Relaxed structures from a DFT study of an O vacancy in amorphous Ga-Zn oxide (Ga:Zn = 2:1)

They can include metastable forms and reference structures, such as a clean host or a free molecule. Learned potentials proposed many of the starting structures, and made any amorphous part.

A periodic cell (Ga48O95Zn24, charge +2), relaxed in r2SCAN:
167
Lattice="12.7882 0 0 0 12.7882 0 0 0 12.7882" pbc="T T T"
Ga 10.469 10.315 0.01
O 12.472 1.603 0.083
Ga 5.744 3.445 0.138
O 8.535 10.184 0.096
O 8.958 6.566 0.181
Ga 2.238 7.697 0.24
O 5.995 5.299 0.323
O 7.136 2.241 0.445
O 0.781 6.521 0.586
O 11.204 11.976 0.55
Zn 7.103 6.905 0.706
O 3.707 0.708 0.792
Zn 4.941 9.048 0.844
Ga 0.123 0.024 0.977
Ga 11.91 3.203 1.057
Zn 1.914 4.746 1.115
O 3.95 7.371 1.174
O 10.946 9.023 1.209
O 8.035 12.721 1.282
O 1.571 9.054 1.415
Ga 4.36 11.854 1.376
O 5.808 10.689 1.552
Ga 7.599 10.93 1.572
Zn 9.957 0.258 1.689
Ga 9.603 5.834 1.713
Zn 12.6 8.121 1.654
O 10.452 2.088 1.782
O 5.106 3.212 1.896
O 0.776 3.42 1.857
O 10.858 4.548 1.87
Ga 7.038 1.334 2.084
Ga 4.038 1.774 2.274
O 8.245 4.689 2.33
O 7.449 7.806 2.387
Zn 9.298 8.691 2.364
Zn 6.347 4.609 2.515
O 5.467 0.529 2.658
Ga 9.472 3.325 2.742
O 2.537 5.603 2.733
O 0.458 12.671 2.77
O 3.338 11.478 2.875
Ga 3.925 6.775 2.979
Zn 2.527 9.57 2.965
O 10.005 7.028 3.053
O 8.476 10.303 3.053
O 8.005 2.191 3.385
O 5.476 5.97 3.474
O 0.164 7.397 3.489
O 10.328 12.326 3.45
O 2.791 1.906 3.596
O 3.966 8.541 3.619
Zn 0.964 3.002 3.706
Ga 1.929 12.141 3.828
Ga 1.332 6.05 4.031
Ga 6.863 7.143 3.964
Ga 11.922 0.058 4.104
O 1.287 10.418 4.15
Ga 11.307 7.334 4.281
O 12.354 1.807 4.418
Ga 8.991 11.434 4.4
Zn 5.615 12.374 4.364
O 9.85 3.611 4.608
O 7.57 12.613 4.615
O 0.407 4.646 4.749
O 11.03 9.068 4.863
Ga 8.265 1.457 5.096
O 7.741 5.993 5.128
Ga 12.672 9.902 5.131
O 2.715 6.546 5.18
Ga 4.649 9.034 5.239
O 5.343 10.749 5.332
Ga 3.224 1.658 5.414
Ga 9.326 5.21 5.4
O 6.098 7.956 5.445
O 2.035 0.177 5.499
Ga 11.102 2.525 5.494
O 4.957 1.062 5.575
O 10.953 6.117 5.599
O 12.195 11.728 5.625
O 9.954 1.088 5.824
Zn 3.226 4.951 6.142
O 9.485 11.061 6.114
O 2.674 3.132 6.294
Ga 12.4 5.132 6.431
O 0.531 8.697 6.392
O 7.475 2.324 6.567
Zn 6.409 6.345 6.621
Zn 10.065 9.258 6.604
Zn 2.11 7.467 6.817
O 3.558 9.001 6.793
O 11.723 3.44 6.912
Ga 10.655 12.37 6.872
Ga 6.001 1.277 7.085
Ga 5.827 11.048 7.065
Ga 0.989 12.76 7.077
O 9.056 4.888 7.213
O 4.829 5.334 7.177
O 1.263 5.593 7.3
O 12.142 0.772 7.405
O 6.819 12.47 7.6
O 9.284 7.92 7.75
O 1.324 11.047 7.825
O 4.181 11.713 7.797
Ga 8.376 3.343 7.921
Ga 0.158 9.573 7.954
O 11.235 10.147 8.035
Ga 3.021 10.334 7.983
O 6.226 9.596 8.093
O 2.088 0.998 8.209
Zn 2.112 2.959 8.164
O 11.66 5.901 8.187
Ga 9.876 6.209 8.286
Zn 4.897 8.208 8.38
O 4.902 1.712 8.483
Ga 11.747 2.311 8.486
O 6.65 7.099 8.458
O 9.787 2.408 8.703
O 3.266 7.132 8.707
Ga 7.81 8.608 8.731
O 10.019 12.417 8.666
Ga 3.687 0.384 8.851
Ga 4.225 5.506 8.902
Ga 0.48 5.422 8.978
O 7.105 3.746 9.119
O 0.363 3.52 9.207
O 0.683 8.43 9.21
O 8.416 10.339 9.334
O 3.127 4.107 9.357
Ga 10.177 10.734 9.451
Zn 7.084 11.771 9.466
Ga 9.205 0.952 9.657
Zn 7.088 5.603 9.712
O 3.438 9.644 9.688
Zn 6.055 2.378 9.92
O 9.084 5.745 9.897
O 7.36 0.868 10.135
O 11.951 1.518 10.194
Ga 2.275 7.956 10.151
O 5.258 5.643 10.443
O 1.116 6.121 10.506
O 8.298 8.185 10.62
O 3.721 12.491 10.551
Zn 12.307 8.694 10.802
O 6.175 10.74 10.919
Ga 4.32 10.77 10.934
O 11.017 10.177 11.016
Ga 0.261 2.715 11.063
Ga 3.304 3.604 11.109
O 2.029 2.307 11.312
Ga 9.497 6.897 11.263
O 9.505 0.311 11.354
O 4.945 2.783 11.439
O 11.328 7.091 11.371
O 3.401 7.483 11.567
Ga 7.328 9.415 11.597
Zn 11.314 0.511 11.695
O 1.265 8.803 11.664
Zn 2.642 0.594 11.945
Ga 12.671 5.905 11.868
Zn 7.862 0.869 12.122
O 12.3 4.104 12.095
Ga 4.579 6.172 12.14
O 6.186 8.23 12.425
O 3.266 4.792 12.508
O 1.252 12.138 12.546
Zn 1.742 10.362 12.683
O 3.773 10.564 12.73

A periodic cell (Ga48O95Zn24, charge +2), relaxed in HSE06:
167
Lattice="12.7882 0 0 0 12.7882 0 0 0 12.7882" pbc="T T T"
Ga 10.472 10.326 0.009
O 12.473 1.603 0.092
Ga 5.746 3.447 0.144
O 8.54 10.203 0.091
O 8.948 6.547 0.176
Ga 2.233 7.697 0.238
O 5.978 5.301 0.319
O 7.133 2.245 0.452
O 0.78 6.523 0.575
O 11.207 11.981 0.553
Zn 7.095 6.905 0.7
O 3.718 0.704 0.795
Zn 4.942 9.06 0.809
Ga 0.118 0.028 0.984
Ga 11.902 3.204 1.051
Zn 1.904 4.759 1.125
O 3.946 7.389 1.168
O 10.95 9.036 1.202
O 8.034 12.727 1.283
O 1.572 9.051 1.411
Ga 4.356 11.851 1.379
O 5.81 10.702 1.542
Ga 7.599 10.938 1.567
Zn 9.957 0.261 1.695
Ga 9.585 5.831 1.715
Zn 12.602 8.124 1.66
O 10.448 2.091 1.781
O 10.833 4.541 1.849
O 5.107 3.205 1.896
O 0.759 3.433 1.856
Ga 7.039 1.334 2.085
Ga 4.045 1.766 2.277
O 8.238 4.685 2.341
O 7.466 7.786 2.393
Zn 9.302 8.694 2.358
Zn 6.339 4.592 2.538
O 5.472 0.533 2.664
Ga 9.47 3.324 2.738
O 2.538 5.627 2.735
O 0.454 12.677 2.775
O 3.323 11.48 2.867
Ga 3.933 6.787 2.96
O 10.025 7.033 3.031
Zn 2.518 9.569 2.969
O 8.478 10.312 3.044
O 8.006 2.185 3.387
O 5.475 5.977 3.465
O 0.162 7.389 3.495
O 10.329 12.329 3.455
O 2.801 1.917 3.593
O 3.943 8.532 3.638
Zn 0.949 3.002 3.698
Ga 1.918 12.132 3.828
Ga 1.338 6.054 4.039
Ga 6.868 7.134 3.964
Ga 11.921 0.054 4.11
O 1.266 10.419 4.138
Ga 11.305 7.323 4.279
O 12.346 1.803 4.42
Ga 8.993 11.436 4.396
Zn 5.626 12.375 4.375
O 9.846 3.607 4.606
O 7.577 12.614 4.618
O 0.413 4.65 4.749
O 11.041 9.05 4.878
Ga 8.267 1.456 5.095
O 7.745 5.991 5.13
Ga 12.669 9.901 5.138
O 2.705 6.536 5.198
Ga 4.651 9.027 5.244
O 5.34 10.742 5.336
Ga 3.224 1.656 5.405
Ga 9.323 5.199 5.405
O 6.101 7.954 5.434
O 2.028 0.18 5.491
Ga 11.096 2.523 5.49
O 4.951 1.057 5.582
O 10.951 6.1 5.587
O 12.191 11.725 5.624
O 9.953 1.088 5.824
Zn 3.255 4.944 6.129
O 9.496 11.062 6.106
O 2.695 3.13 6.291
Ga 12.397 5.122 6.426
O 0.547 8.722 6.404
O 7.476 2.313 6.57
Zn 6.409 6.357 6.626
Zn 10.066 9.258 6.609
Zn 2.107 7.462 6.825
O 3.57 9.002 6.803
O 11.725 3.432 6.905
Ga 10.652 12.374 6.872
Ga 6.001 1.268 7.083
Ga 5.82 11.037 7.068
Ga 0.996 12.764 7.079
O 9.049 4.882 7.215
O 4.833 5.338 7.189
O 1.241 5.593 7.304
O 12.145 0.765 7.406
O 6.807 12.46 7.594
O 9.276 7.915 7.75
O 1.332 11.055 7.83
O 4.181 11.706 7.804
Ga 8.377 3.335 7.921
Ga 0.163 9.59 7.962
O 11.236 10.139 8.043
Ga 3.022 10.329 7.987
O 6.237 9.597 8.095
O 2.098 1 8.198
Zn 2.118 2.964 8.156
O 11.642 5.892 8.181
Ga 9.865 6.206 8.286
Zn 4.898 8.218 8.406
O 4.913 1.693 8.488
Ga 11.749 2.307 8.481
O 6.647 7.105 8.466
O 9.79 2.403 8.695
O 3.261 7.132 8.714
Ga 7.813 8.606 8.737
O 10.022 12.415 8.67
Ga 3.687 0.379 8.847
Ga 4.212 5.507 8.905
Ga 0.458 5.419 8.971
O 7.117 3.735 9.125
O 0.358 3.521 9.2
O 0.688 8.455 9.219
O 8.426 10.336 9.339
O 3.13 4.101 9.364
Ga 10.182 10.732 9.451
Zn 7.096 11.77 9.458
Ga 9.219 0.956 9.661
Zn 7.081 5.594 9.705
O 3.452 9.641 9.688
Zn 6.062 2.368 9.921
O 9.079 5.754 9.898
O 7.378 0.862 10.135
O 11.96 1.524 10.189
Ga 2.267 7.949 10.154
O 5.249 5.644 10.437
O 1.088 6.129 10.492
O 3.712 12.487 10.544
O 8.31 8.194 10.623
Zn 12.306 8.692 10.809
O 6.179 10.74 10.911
Ga 4.328 10.777 10.926
O 11.021 10.189 11.018
Ga 0.264 2.723 11.052
Ga 3.305 3.59 11.11
O 2.025 2.304 11.31
Ga 9.493 6.895 11.267
O 9.522 0.359 11.363
O 4.954 2.793 11.441
O 11.321 7.091 11.377
O 3.391 7.466 11.568
Ga 7.342 9.427 11.593
Zn 11.334 0.515 11.693
O 1.271 8.802 11.665
Ga 12.664 5.906 11.864
Zn 2.638 0.589 11.95
Zn 7.87 0.884 12.123
O 12.303 4.104 12.088
Ga 4.56 6.147 12.129
O 6.208 8.249 12.424
O 3.254 4.779 12.504
O 1.25 12.137 12.565
Zn 1.75 10.361 12.682
O 3.778 10.571 12.719

A periodic cell (Ga48O95Zn24, charge +2), relaxed in r2SCAN:
167
Lattice="12.7882 0 0 0 12.7882 0 0 0 12.7882" pbc="T T T"
O 12.396 1.658 0.054
Ga 5.851 3.408 0.062
O 8.942 6.562 0.162
O 8.456 10.188 0.227
Ga 10.371 10.437 0.159
O 7.281 2.267 0.338
O 5.966 5.236 0.4
Ga 2.364 7.661 0.375
O 0.795 6.594 0.522
Zn 7.123 6.825 0.679
O 11.118 12.087 0.683
O 3.634 0.636 0.81
Ga 0.073 0.079 0.976
Ga 11.862 3.255 1.052
Zn 1.856 4.741 1.066
O 10.986 9.068 1.192
O 3.988 7.209 1.264
O 1.563 9.079 1.273
Ga 4.225 11.72 1.335
O 7.933 12.753 1.288
Zn 5.331 8.715 1.505
Zn 12.611 8.126 1.592
O 5.727 10.634 1.613
Zn 9.818 0.355 1.738
Ga 9.561 5.871 1.716
Ga 7.504 10.982 1.659
O 0.73 3.435 1.834
O 10.45 2.137 1.857
O 5.322 2.983 1.863
O 10.826 4.605 1.864
Ga 6.913 1.45 2.022
Ga 4.03 1.691 2.264
O 8.188 4.721 2.32
O 6.946 7.795 2.378
Zn 6.267 4.619 2.48
Zn 9.592 8.966 2.584
O 5.45 0.468 2.673
O 2.411 5.578 2.731
Ga 9.416 3.369 2.757
O 0.42 12.703 2.769
Zn 2.425 9.54 2.932
O 3.216 11.418 2.869
Ga 3.836 6.658 3.13
O 9.793 7.079 3.06
O 8.345 10.304 3.146
O 7.98 2.168 3.364
O 0.098 7.382 3.447
O 3.935 8.521 3.548
O 10.238 12.346 3.469
O 2.831 2.073 3.573
O 5.342 5.771 3.647
Zn 0.986 3.061 3.681
Ga 1.823 12.049 3.861
Ga 11.825 0.231 4.008
Ga 6.728 7.043 4.004
Ga 1.253 6.059 4.055
Ga 11.216 7.408 4.2
O 10.848 9.243 4.191
O 1.18 10.328 4.203
O 12.308 1.939 4.366
Zn 5.651 12.343 4.364
Ga 8.994 11.386 4.496
O 9.804 3.688 4.609
O 0.327 4.669 4.762
O 7.59 12.569 4.764
Ga 12.311 10.115 4.902
Ga 8.23 1.467 5.078
O 7.696 6.006 5.172
O 2.726 6.516 5.153
Ga 4.592 9.023 5.211
O 5.305 10.725 5.31
O 2.008 0.22 5.437
Ga 3.233 1.673 5.359
Ga 9.299 5.278 5.421
Ga 11.087 2.639 5.486
O 5.997 7.905 5.457
O 12.14 11.907 5.509
O 4.944 1.04 5.553
O 10.911 6.232 5.575
O 9.944 1.174 5.792
Zn 3.352 4.905 6.078
O 9.691 10.989 6.174
O 2.701 3.133 6.285
O 12.178 8.987 6.349
Ga 12.361 5.216 6.425
O 7.448 2.302 6.577
Zn 6.403 6.395 6.704
O 3.556 8.945 6.747
Zn 10.238 9.21 6.815
Ga 10.678 12.519 6.807
O 11.681 3.528 6.931
Ga 0.999 0.025 7.037
Zn 2.393 7.289 7.035
Ga 5.97 1.244 7.073
Ga 5.659 10.999 7.084
O 9.055 4.895 7.233
O 4.892 5.249 7.204
O 12.167 0.877 7.346
O 1.266 5.597 7.275
O 6.687 12.409 7.609
O 9.236 7.893 7.737
O 1.199 11.079 7.707
O 3.994 11.578 7.777
Ga 8.349 3.337 7.912
Ga 0.1 9.589 7.902
Ga 2.835 10.13 8.033
O 6.228 9.602 8.116
O 2.081 1 8.203
Zn 2.182 2.946 8.168
O 11.667 5.974 8.173
Ga 9.869 6.219 8.306
O 1.506 8.571 8.407
O 4.864 1.657 8.475
Ga 11.756 2.356 8.485
O 6.679 7.101 8.544
Zn 4.941 8.255 8.578
O 10.172 12.387 8.629
O 9.775 2.379 8.652
Ga 3.658 0.293 8.816
O 3.455 7.019 8.819
Ga 7.817 8.647 8.754
Ga 0.482 5.385 8.936
O 11.371 9.575 8.879
Ga 4.352 5.4 8.96
O 7.097 3.733 9.14
O 0.383 3.528 9.215
O 8.454 10.387 9.2
O 3.157 4.074 9.401
Zn 7.054 11.722 9.446
Ga 9.24 0.91 9.605
Ga 10.156 10.793 9.596
O 3.595 9.576 9.72
Zn 7.128 5.584 9.769
Zn 6.051 2.309 9.89
O 9.101 5.787 9.934
O 7.393 0.833 10.081
Ga 2.287 7.946 10.114
O 11.914 1.555 10.194
O 1.042 6.313 10.366
O 5.319 5.593 10.547
O 3.715 12.466 10.535
O 8.305 8.3 10.672
Zn 12.066 8.912 10.745
O 6.208 10.744 10.976
Ga 4.346 10.753 10.975
Ga 0.235 2.715 11.111
Ga 3.308 3.543 11.151
O 1.111 8.989 11.214
O 10.945 10.471 11.23
O 9.528 0.214 11.281
O 2.004 2.279 11.348
Ga 9.487 6.981 11.27
O 4.957 2.724 11.435
O 11.308 7.206 11.355
Zn 11.353 0.403 11.647
O 3.315 7.477 11.622
Ga 7.242 9.385 11.74
Ga 12.677 6.022 11.794
Zn 2.602 0.524 11.928
Zn 7.902 0.794 12.083
O 12.347 4.204 12.071
Ga 4.572 6.189 12.198
Zn 1.671 10.349 12.443
O 3.247 4.779 12.509
O 6.101 8.168 12.502
O 1.097 12.148 12.475
O 3.634 10.628 12.678

A periodic cell (Ga48O95Zn24, charge +2), relaxed in HSE06:
167
Lattice="12.7882 0 0 0 12.7882 0 0 0 12.7882" pbc="T T T"
O 12.398 1.661 0.057
Ga 5.835 3.401 0.072
O 8.924 6.544 0.149
O 8.465 10.205 0.225
Ga 10.378 10.451 0.165
O 7.26 2.264 0.35
O 5.947 5.229 0.394
Ga 2.363 7.664 0.362
O 0.8 6.596 0.513
Zn 7.106 6.822 0.663
O 11.123 12.096 0.69
O 3.648 0.631 0.815
Ga 0.069 0.087 0.982
Ga 11.853 3.258 1.044
Zn 1.847 4.755 1.079
O 3.99 7.22 1.249
O 11.008 9.106 1.214
O 1.575 9.075 1.271
Ga 4.221 11.716 1.335
O 7.936 12.757 1.293
Zn 5.351 8.723 1.482
Zn 12.624 8.13 1.598
O 5.732 10.647 1.617
Zn 9.822 0.362 1.741
Ga 9.544 5.867 1.703
Ga 7.509 10.987 1.656
O 10.439 2.148 1.845
O 0.713 3.446 1.832
O 10.806 4.603 1.845
O 5.303 2.986 1.863
Ga 6.917 1.442 2.029
Ga 4.034 1.683 2.271
O 8.181 4.721 2.324
O 6.928 7.774 2.377
Zn 6.259 4.607 2.486
Zn 9.619 8.982 2.605
O 5.456 0.478 2.685
O 2.414 5.602 2.735
Ga 9.412 3.373 2.752
O 0.415 12.711 2.773
Zn 2.424 9.544 2.935
O 3.204 11.423 2.864
O 9.812 7.083 3.027
Ga 3.85 6.668 3.098
O 8.357 10.318 3.141
O 7.979 2.171 3.365
O 0.103 7.375 3.454
O 10.235 12.357 3.474
O 2.829 2.063 3.571
O 5.333 5.768 3.646
O 3.917 8.51 3.563
Zn 0.965 3.06 3.674
Ga 1.812 12.048 3.859
Ga 11.825 0.223 4.015
Ga 6.719 7.035 4.004
Ga 1.269 6.064 4.074
Ga 11.217 7.372 4.183
O 10.838 9.205 4.248
O 1.159 10.333 4.184
O 12.294 1.933 4.365
Zn 5.648 12.343 4.379
Ga 8.986 11.405 4.493
O 9.798 3.682 4.606
O 0.332 4.676 4.76
O 7.587 12.582 4.763
Ga 12.31 10.107 4.914
Ga 8.227 1.475 5.079
O 7.705 6.017 5.166
O 2.723 6.506 5.179
Ga 4.588 9.014 5.217
O 5.298 10.715 5.315
O 1.997 0.219 5.434
Ga 3.225 1.669 5.355
Ga 9.292 5.264 5.425
Ga 11.076 2.632 5.482
O 5.995 7.902 5.45
O 12.127 11.897 5.505
O 4.932 1.036 5.563
O 10.905 6.212 5.563
O 9.937 1.172 5.796
Zn 3.408 4.898 6.052
O 9.684 10.996 6.162
O 2.728 3.138 6.276
Ga 12.357 5.204 6.422
O 12.185 9.004 6.371
O 7.445 2.295 6.582
Zn 6.413 6.407 6.708
Zn 10.226 9.187 6.731
O 3.557 8.947 6.752
Ga 10.672 12.516 6.809
O 11.681 3.515 6.921
Ga 1.005 0.023 7.046
Zn 2.389 7.282 7.045
Ga 5.969 1.234 7.071
Ga 5.65 10.987 7.087
O 9.041 4.891 7.233
O 4.909 5.254 7.216
O 12.168 0.864 7.348
O 1.237 5.602 7.282
O 6.675 12.398 7.599
O 9.242 7.902 7.724
O 1.205 11.081 7.714
O 3.993 11.57 7.789
Ga 8.352 3.329 7.916
Ga 0.104 9.597 7.919
Ga 2.838 10.121 8.039
O 6.237 9.6 8.116
O 2.094 1.006 8.19
Zn 2.184 2.957 8.153
O 11.642 5.954 8.165
Ga 9.855 6.223 8.298
O 1.514 8.584 8.416
O 4.876 1.637 8.48
Ga 11.759 2.35 8.479
O 9.779 2.371 8.646
O 6.689 7.109 8.55
Zn 4.949 8.258 8.606
O 10.175 12.379 8.634
Ga 3.658 0.289 8.816
O 3.453 7.018 8.821
Ga 7.828 8.652 8.75
Ga 0.455 5.386 8.933
O 11.403 9.568 8.919
Ga 4.342 5.401 8.96
O 0.375 3.531 9.208
O 7.113 3.723 9.15
O 8.467 10.385 9.203
O 3.164 4.067 9.401
Zn 7.067 11.721 9.433
Ga 9.256 0.91 9.611
Ga 10.171 10.778 9.589
O 3.605 9.574 9.724
Zn 7.127 5.579 9.762
Zn 6.059 2.301 9.89
O 9.101 5.804 9.928
O 7.411 0.827 10.076
Ga 2.284 7.942 10.114
O 11.923 1.559 10.187
O 1.015 6.319 10.356
O 5.313 5.595 10.54
O 3.706 12.46 10.53
O 8.32 8.312 10.67
Zn 12.071 8.917 10.766
O 6.213 10.748 10.967
Ga 4.355 10.757 10.971
Ga 0.233 2.721 11.104
Ga 3.304 3.53 11.146
O 1.123 8.982 11.229
O 10.941 10.487 11.239
O 9.543 0.268 11.297
O 1.998 2.277 11.345
Ga 9.486 6.984 11.27
O 4.958 2.732 11.433
O 11.302 7.212 11.383
Zn 11.37 0.404 11.642
O 3.31 7.455 11.616
Ga 7.262 9.403 11.731
Ga 12.671 6.024 11.795
Zn 2.604 0.522 11.933
Zn 7.903 0.812 12.082
O 12.345 4.206 12.064
Ga 4.548 6.155 12.188
Zn 1.68 10.355 12.449
O 3.234 4.763 12.505
O 6.127 8.197 12.497
O 1.099 12.151 12.493
O 3.644 10.634 12.672

A periodic cell (Ga48O95Zn24, charge +2), relaxed in r2SCAN:
167
Lattice="12.7882 0 0 0 12.7882 0 0 0 12.7882" pbc="T T T"
O 12.432 1.625 0.057
Ga 5.883 3.452 0.091
O 8.894 6.519 0.139
Ga 2.243 7.697 0.229
O 8.476 10.198 0.216
Ga 10.395 10.39 0.25
O 7.285 2.272 0.364
O 5.971 5.296 0.407
O 0.777 6.56 0.544
Zn 7.089 6.949 0.733
O 11.157 12.053 0.726
O 3.624 0.678 0.838
Zn 4.915 9.056 0.831
Ga 0.09 0.068 1.01
Ga 11.905 3.208 1.056
Zn 1.877 4.783 1.121
O 3.946 7.366 1.161
O 10.907 9.021 1.328
O 1.519 9.081 1.277
O 7.934 12.743 1.299
Ga 4.28 11.825 1.438
Zn 12.573 8.121 1.637
O 5.728 10.664 1.609
Zn 9.825 0.318 1.742
Ga 9.55 5.811 1.669
Ga 7.514 10.952 1.659
O 10.816 4.533 1.785
O 10.54 2.063 1.938
O 5.339 3.018 1.892
O 0.767 3.441 1.85
Ga 6.929 1.439 2.038
Ga 4.026 1.757 2.286
O 8.221 4.646 2.307
O 7.446 7.81 2.423
Zn 6.331 4.622 2.508
Zn 9.331 8.722 2.611
O 5.427 0.473 2.676
Ga 9.468 3.322 2.758
O 2.509 5.647 2.753
O 0.435 12.734 2.799
Zn 2.382 9.526 2.936
O 3.191 11.416 2.877
Ga 3.927 6.786 2.962
O 9.946 6.905 3.068
O 8.367 10.329 3.149
O 8.001 2.15 3.374
O 5.448 5.951 3.485
O 0.182 7.429 3.492
O 10.247 12.35 3.488
O 2.84 2.101 3.609
O 3.851 8.533 3.617
Zn 0.983 3.083 3.709
Ga 1.81 12.04 3.89
Ga 11.826 0.244 4.027
Ga 6.848 7.127 3.98
Ga 1.361 6.109 4.101
Ga 11.291 7.342 4.208
O 1.124 10.329 4.178
O 12.347 1.933 4.425
O 10.747 9.137 4.362
Zn 5.656 12.361 4.395
Ga 8.988 11.403 4.494
O 9.839 3.669 4.61
O 0.387 4.713 4.758
O 7.582 12.585 4.773
Ga 12.278 10.091 4.917
Ga 8.243 1.471 5.098
O 7.726 6 5.155
Ga 4.608 9.017 5.219
O 2.737 6.53 5.279
O 5.294 10.737 5.325
Ga 3.234 1.667 5.388
Ga 9.334 5.269 5.402
O 6.058 7.941 5.433
O 2.023 0.2 5.468
Ga 11.097 2.622 5.521
O 12.119 11.885 5.515
O 4.954 1.054 5.58
O 10.953 6.207 5.615
O 9.951 1.162 5.822
Zn 3.317 4.895 6.144
O 9.653 10.991 6.178
O 2.697 3.111 6.327
Ga 12.411 5.193 6.442
O 12.21 8.991 6.389
Zn 10.193 9.112 6.51
O 7.466 2.311 6.594
Zn 6.42 6.38 6.662
O 3.632 8.952 6.805
Ga 10.678 12.485 6.826
O 11.724 3.51 6.95
Ga 1.017 0.013 7.072
Ga 5.989 1.257 7.098
Zn 2.397 7.292 7.072
Ga 5.678 11.004 7.094
O 9.088 4.887 7.222
O 4.926 5.225 7.196
O 1.3 5.535 7.33
O 12.177 0.848 7.361
O 6.71 12.416 7.611
O 9.288 7.924 7.693
O 1.217 11.065 7.734
O 4.025 11.586 7.823
Ga 8.391 3.337 7.927
Ga 0.099 9.578 7.942
O 6.277 9.62 8.131
Ga 2.859 10.139 8.052
O 2.094 0.991 8.241
Zn 2.176 2.942 8.204
O 11.699 5.967 8.185
Ga 9.904 6.236 8.271
O 1.527 8.565 8.435
O 4.895 1.654 8.517
Ga 11.779 2.323 8.502
O 6.722 7.103 8.5
Zn 4.983 8.246 8.518
O 9.809 2.356 8.663
Ga 7.869 8.65 8.726
O 10.202 12.337 8.664
O 3.498 7.007 8.809
Ga 3.678 0.303 8.852
Ga 4.387 5.38 8.95
Ga 0.485 5.357 8.972
O 11.476 9.524 9.04
O 0.386 3.498 9.248
O 7.136 3.733 9.152
O 8.474 10.378 9.318
O 3.179 4.072 9.418
Zn 7.091 11.746 9.441
Ga 9.293 0.89 9.638
Ga 10.21 10.734 9.638
Zn 7.167 5.599 9.742
O 3.598 9.583 9.742
Zn 6.094 2.322 9.922
O 9.144 5.782 9.898
O 7.435 0.841 10.097
Ga 2.327 7.923 10.088
O 11.951 1.487 10.202
O 1.048 6.296 10.397
O 5.357 5.581 10.53
O 8.349 8.258 10.642
O 3.712 12.465 10.577
Zn 12.122 8.894 10.845
Ga 4.373 10.768 10.96
O 6.229 10.784 10.977
Ga 0.245 2.672 11.12
Ga 3.328 3.539 11.167
O 9.566 0.253 11.332
O 2.026 2.275 11.349
Ga 9.505 6.939 11.273
O 10.984 10.473 11.317
O 11.321 7.19 11.427
O 1.19 8.885 11.355
O 4.991 2.749 11.465
Zn 11.411 0.3 11.647
O 3.357 7.45 11.576
Ga 7.347 9.437 11.654
Ga 12.665 5.971 11.813
Zn 2.609 0.546 11.956
Zn 7.921 0.805 12.101
O 12.357 4.159 12.07
Ga 4.572 6.15 12.164
O 6.167 8.237 12.416
O 3.255 4.777 12.529
Zn 1.703 10.364 12.504
O 1.134 12.141 12.507
O 3.727 10.559 12.73
